Relaxed crystal structures

LuSCl (Pmmn), relaxed in rev-vdW-DF2:
{"group": "Pmmn", "origin": 2, "cell": {"a": 3.864, "b": 5.264, "c": 7.47}, "sites": [["Lu", "2a", 0.25, 0.25, 0.1483], ["S", "2b", 0.25, 0.75, 0.1016], ["Cl", "2b", 0.25, 0.75, 0.6176]]}

MoSCl (F-43m), relaxed in rev-vdW-DF2:
{"group": "F-43m", "cell": {"a": 9.689}, "sites": [["Mo", "16e", 0.3985, 0.3985, 0.3985], ["S", "16e", 0.6355, 0.6355, 0.6355], ["Cl", "16e", 0.1307, 0.1307, 0.1307]]}

BiSCl (Pnma), relaxed in rev-vdW-DF2:
{"group": "Pnma", "cell": {"a": 7.813, "b": 4.001, "c": 9.917}, "sites": [["Bi", "4c", 0.1418, 0.25, 0.1342], ["S", "4c", 0.8208, 0.25, 0.0503], ["Cl", "4c", 0.5179, 0.25, 0.8102]]}

TaSCl (R3m), relaxed in rev-vdW-DF2:
{"group": "R3m", "cell": {"a": 6.921, "c": 17.74}, "sites": [["Ta", "3a", 0, 0, 0.387], ["Ta", "9b", 0.8666, 0.1334, 0.5335], ["S", "3a", 0, 0, 0.636], ["S", "9b", 0.1752, 0.8248, 0.4489], ["Cl", "3a", 0, 0, 0.1314], ["Cl", "9b", 0.1733, 0.8267, 0.9516]]}

WSCl (F-43m), relaxed in rev-vdW-DF2:
{"group": "F-43m", "cell": {"a": 9.702}, "sites": [["W", "16e", 0.3992, 0.3992, 0.3992], ["S", "16e", 0.6368, 0.6368, 0.6368], ["Cl", "16e", 0.1318, 0.1318, 0.1318]]}

MoSCl (P-1), relaxed in rev-vdW-DF2:
{"group": "P-1", "cell": {"a": 6.407, "b": 6.761, "c": 7.014, "alpha": 74.19, "beta": 102.55, "gamma": 61.06}, "sites": [["Mo", "2i", 0.8042, 0.198, 0.0065], ["Mo", "2i", 0.2624, 0.1796, 0.0081], ["S", "2i", 0.2336, 0.9114, 0.2837], ["S", "2i", 0.712, 0.9628, 0.2603], ["Cl", "2i", 0.1951, 0.4549, 0.227], ["Cl", "2i", 0.6941, 0.479, 0.2098]]}

TaSCl2 (C2/m), relaxed in rev-vdW-DF2:
{"group": "C2/m", "cell": {"a": 11.935, "b": 4.718, "c": 6.738, "beta": 106.93}, "sites": [["Ta", "4i", 0, 0, 0.2198], ["S", "4i", 0.0002, 0.5, 0.2436], ["Cl", "4i", 0.1698, 0, 0.0879], ["Cl", "4i", 0.147, 0, 0.5754]]}

MoSCl (F-43m), relaxed in optB88-vdW:
{"group": "F-43m", "cell": {"a": 9.754}, "sites": [["Mo", "16e", 0.3987, 0.3987, 0.3987], ["S", "16e", 0.635, 0.635, 0.635], ["Cl", "16e", 0.1307, 0.1307, 0.1307]]}

MoSCl (P-1), relaxed in optB88-vdW:
{"group": "P-1", "cell": {"a": 6.452, "b": 6.808, "c": 7.044, "alpha": 74.17, "beta": 102.56, "gamma": 61.06}, "sites": [["Mo", "2i", 0.8047, 0.1975, 0.0064], ["Mo", "2i", 0.2621, 0.1793, 0.0078], ["S", "2i", 0.2331, 0.9123, 0.2834], ["S", "2i", 0.711, 0.9637, 0.2595], ["Cl", "2i", 0.1948, 0.4558, 0.2276], ["Cl", "2i", 0.6938, 0.4794, 0.2097]]}
